Relaxed structures from a DFT study of an O vacancy holding one H in amorphous In-Ga-Zn oxide (In:Ga:Zn = 3:1:2)

They can include metastable forms and reference structures, such as a clean host or a free molecule. Learned potentials proposed many of the starting structures, and made any amorphous part.

A periodic cell (Ga12HIn36O95Zn24, charge +1), relaxed in r2SCAN:
168
Lattice="12.8884 0 0 0 12.8884 0 0 0 12.8884" pbc="T T T"
Ga 4.153 7.422 0.035
Zn 3.574 1.178 0.109
In 10.567 1.931 0.071
O 3.328 5.83 0.08
O 9.807 10.309 0.067
In 9.213 4.979 0.234
O 10.484 6.871 0.21
In 0.792 12.517 0.304
O 9.096 0.312 0.378
O 4.417 2.906 0.504
In 6.524 3.039 0.507
O 12.582 9.867 0.466
O 8.63 2.831 0.792
O 0.373 7.292 1.001
O 4.8 10.502 1.09
O 2.041 1.163 1.25
O 0.304 4.604 1.441
Zn 11.07 10.922 1.396
Ga 5.728 12.291 1.446
O 7.944 7.632 1.457
In 6.404 9.161 1.461
In 0.347 2.528 1.573
In 1.37 9.06 1.607
O 7.387 11.361 1.623
Zn 6.543 6.06 1.697
O 5.056 7.404 1.689
O 12.325 12.437 1.905
Ga 8.426 1.409 2.006
In 11.769 6.11 1.978
O 2.035 11.058 1.964
O 6.583 1.141 2.079
O 11.185 2.266 2.227
O 9.836 5.201 2.22
O 6.11 4.224 2.262
Zn 4.261 3.624 2.411
O 3.053 5.029 2.8
O 4.571 12.455 2.933
Zn 2.917 1.013 2.992
O 2.781 8.57 3.102
In 3.926 10.423 3.102
O 10.471 10.898 3.215
O 9.2 0.351 3.28
In 9.033 7.006 3.257
O 11.032 7.612 3.253
Zn 11.118 0.533 3.358
O 5.989 9.743 3.413
O 1.15 2.517 3.49
In 3.811 6.77 3.545
In 8.42 11.101 3.477
In 0.681 11.713 3.514
O 8.372 2.929 3.561
O 0.198 9.669 3.614
O 7.104 6.346 3.736
O 4.182 2.232 3.846
In 10.322 3.739 3.781
In 1.312 4.622 3.834
O 12.139 4.949 3.925
In 5.752 0.799 4.122
O 8.705 9.024 4.242
In 6.908 4.206 4.284
In 11.042 9.386 4.481
O 2.185 12.88 4.453
O 1.733 6.606 4.689
O 12.365 0.071 4.835
In 6.676 8.366 4.755
O 7.353 12.262 4.83
Zn 8.52 1.379 4.904
O 9.761 5.65 4.984
Zn 11.573 6.433 5.007
In 1.5 8.766 4.994
O 5.059 4.641 5.112
O 3.455 10.242 5.178
O 10.253 2.142 5.29
O 4.725 7.459 5.299
In 0.927 1.732 5.394
O 6.723 2.029 5.556
Zn 3.769 3.272 5.555
O 1.944 3.905 5.777
O 12.021 8.045 5.862
In 2.946 11.967 6.238
O 1.059 10.581 6.286
O 7.185 7.246 6.406
O 6.349 9.791 6.431
Ga 6.67 11.575 6.419
O 5.176 12.724 6.354
Zn 8.787 6.166 6.498
Zn 4.19 8.964 6.451
O 10.809 10.451 6.516
O 7.502 4.608 6.634
O 12.529 2.786 6.745
In 5.649 5.823 6.719
In 2.075 5.992 6.663
In 12.521 12.006 6.811
O 2.199 8.147 6.936
O 1.463 0.503 7.012
Ga 5.694 1.563 7.044
Ga 10.838 2.112 7.004
O 3.991 2.155 7.173
Zn 10.877 8.554 7.383
Zn 9.716 11.678 7.523
O 11.056 0.39 7.727
O 3.826 5.606 7.692
O 7.857 12.066 7.743
O 0.567 5.469 7.986
O 9.302 7.468 7.979
In 7.038 8.493 8.044
O 9.668 2.969 8.136
Ga 0.479 3.647 8.129
Ga 7.955 3.641 8.102
In 0.958 9.412 8.073
O 4.618 8.998 8.369
O 3.22 11.819 8.365
O 6.612 2.385 8.475
In 2.767 1.115 8.652
O 6.165 6.654 8.849
O 12.195 8.384 8.83
O 12.764 11.157 8.854
O 2.061 3.156 9.062
Zn 4.287 7.215 9.081
Ga 3.789 10.358 9.3
Zn 3.215 4.702 9.366
Zn 12.581 6.489 9.374
O 12.281 3.057 9.53
Ga 9.297 6.445 9.534
O 10.063 11.408 9.545
O 8.253 4.759 9.599
Zn 8.066 11.357 9.597
O 10.893 5.648 9.71
O 7.469 9.566 9.651
In 11.576 0.127 9.87
O 0.938 0.666 9.892
O 2.108 9.665 9.862
O 4.47 1.122 10.051
Ga 5.661 2.525 10.108
In 10.365 3.622 10.076
O 2.954 6.477 10.134
In 11.392 9.986 10.29
Zn 1.274 11.616 10.344
O 4.952 4.227 10.453
O 10.174 1.469 10.797
In 6.58 5.865 10.803
O 4.76 10.681 10.82
In 0.807 2.466 10.914
Zn 2.094 7.983 10.921
O 8.425 7.063 11.016
Zn 6.157 9.264 11.014
Zn 5.447 12.534 10.995
O 0.482 6.806 11.192
O 7.477 12.196 11.244
Zn 8.348 1.048 11.409
O 6.904 2.297 11.424
O 12.38 11.673 11.486
O 5.422 7.546 11.59
O 2.357 12.029 11.945
O 1.898 3.738 12.003
O 10.643 3.897 12.131
Zn 3.809 4.198 12.089
In 11.982 8.018 12.19
O 7.308 9.685 12.51
Zn 3.551 10.65 12.524
O 12.66 1.588 12.622
In 8.947 8.336 12.607
H 12.572 10.487 12.566
O 7.134 5.115 12.745
O 2.786 8.718 12.7
O 5.09 0.115 12.802
In 1.297 5.605 12.786
Ga 8.308 11.414 12.827

A periodic cell (Ga12HIn36O95Zn24, charge +1), relaxed in HSE06:
168
Lattice="12.8884 0 0 0 12.8884 0 0 0 12.8884" pbc="T T T"
Ga 4.137 7.408 0.029
In 10.582 1.957 0.067
O 3.299 5.828 0.115
O 9.787 10.277 0.054
Zn 3.586 1.22 0.158
In 9.229 4.989 0.236
O 10.484 6.886 0.183
In 0.754 12.572 0.281
O 9.138 0.265 0.357
O 4.449 2.924 0.524
In 6.556 3.049 0.539
O 12.591 9.876 0.462
O 8.645 2.777 0.833
O 0.375 7.308 0.981
O 4.795 10.487 1.106
O 2.031 1.178 1.276
O 0.251 4.607 1.344
Zn 11.063 10.915 1.375
O 7.941 7.633 1.451
In 6.383 9.137 1.461
Ga 5.706 12.259 1.451
In 0.352 2.558 1.599
In 1.377 9.064 1.595
O 7.39 11.371 1.615
Zn 6.544 6.075 1.689
O 5.04 7.396 1.682
Ga 8.427 1.246 1.897
O 12.329 12.431 1.895
In 11.786 6.131 1.957
O 2.054 11.034 2
O 6.587 1.12 2.062
O 11.2 2.269 2.216
O 9.857 5.228 2.199
O 6.114 4.247 2.263
Zn 4.274 3.635 2.443
O 3.05 5.025 2.864
Zn 2.944 0.977 3.008
O 4.578 12.443 2.95
O 2.754 8.568 3.109
In 3.918 10.411 3.117
In 9.044 7.026 3.245
O 11.032 7.632 3.222
O 10.439 10.895 3.189
O 9.175 0.382 3.311
Zn 11.109 0.556 3.366
O 5.959 9.691 3.402
O 1.125 2.55 3.525
In 3.779 6.794 3.54
In 8.405 11.078 3.476
In 0.681 11.716 3.493
O 8.383 3.057 3.634
O 0.19 9.69 3.633
O 7.119 6.38 3.727
In 10.334 3.777 3.76
O 4.203 2.212 3.851
In 1.324 4.627 3.911
O 12.158 4.975 3.882
In 5.784 0.786 4.114
O 8.693 9.021 4.233
In 6.914 4.283 4.277
In 11.042 9.404 4.46
O 2.167 12.872 4.458
O 1.715 6.62 4.718
O 12.366 0.054 4.829
In 6.669 8.351 4.758
O 7.271 12.173 4.778
Zn 8.542 1.505 4.875
O 9.771 5.69 4.968
Zn 11.575 6.459 4.97
In 1.48 8.777 5.004
O 5.098 4.608 5.16
O 3.44 10.243 5.183
O 10.316 2.168 5.267
O 4.715 7.439 5.285
In 0.91 1.696 5.387
O 6.747 1.947 5.583
Zn 3.788 3.247 5.575
O 1.976 3.93 5.816
O 12.001 8.069 5.836
In 2.939 11.96 6.246
O 1.057 10.582 6.309
O 7.165 7.233 6.41
Zn 4.185 8.949 6.442
O 6.336 9.757 6.433
Ga 6.654 11.541 6.402
O 5.168 12.687 6.399
Zn 8.782 6.164 6.491
O 10.81 10.47 6.493
O 12.558 2.779 6.75
O 7.511 4.611 6.671
In 5.657 5.807 6.746
In 2.095 6.016 6.679
In 12.517 11.997 6.808
O 2.182 8.16 6.935
O 1.472 0.5 7.005
Ga 10.86 2.121 6.993
Ga 5.715 1.514 7.068
O 4.022 2.129 7.185
Zn 10.871 8.566 7.365
Zn 9.721 11.692 7.517
O 11.071 0.398 7.72
O 3.836 5.632 7.709
O 7.852 12.027 7.717
O 0.591 5.477 7.987
O 9.295 7.469 7.974
In 7.027 8.478 8.041
O 9.682 2.964 8.13
Ga 7.963 3.628 8.118
Ga 0.511 3.657 8.117
In 0.952 9.421 8.078
O 4.597 8.999 8.372
O 3.199 11.821 8.373
O 6.63 2.368 8.495
In 2.776 1.117 8.646
O 12.189 8.399 8.81
O 6.173 6.652 8.865
O 12.753 11.165 8.857
O 2.08 3.151 9.046
Zn 4.292 7.216 9.091
Ga 3.776 10.36 9.3
Zn 3.227 4.705 9.383
Zn 12.567 6.497 9.356
O 12.306 3.104 9.532
Ga 9.288 6.445 9.525
O 10.062 11.398 9.536
O 8.263 4.75 9.607
O 7.436 9.555 9.64
Zn 8.063 11.333 9.579
O 10.882 5.654 9.693
In 11.568 0.117 9.864
O 0.937 0.684 9.889
O 2.097 9.665 9.853
O 4.482 1.124 10.044
Ga 5.677 2.519 10.128
In 10.384 3.631 10.055
O 2.979 6.476 10.174
In 11.4 9.996 10.29
Zn 1.26 11.63 10.342
O 4.977 4.222 10.474
O 10.193 1.471 10.799
In 6.593 5.863 10.81
O 4.742 10.679 10.821
In 0.813 2.475 10.899
Zn 2.088 7.99 10.918
O 8.422 7.068 11.006
Zn 6.138 9.256 11.015
Zn 5.435 12.535 11.01
O 0.472 6.819 11.18
O 7.481 12.182 11.239
Zn 8.364 1.034 11.393
O 6.896 2.264 11.463
O 12.352 11.707 11.481
O 5.43 7.523 11.611
O 1.919 3.757 11.942
O 2.301 12.001 11.969
O 10.594 3.892 12.105
Zn 3.824 4.213 12.113
In 11.983 8.032 12.18
O 7.287 9.665 12.521
Zn 3.541 10.663 12.538
O 12.672 1.632 12.63
In 8.93 8.322 12.603
H 12.598 10.488 12.567
O 7.17 5.103 12.744
In 1.285 5.604 12.741
O 2.788 8.714 12.701
O 5.03 0.07 12.819
Ga 8.289 11.371 12.807
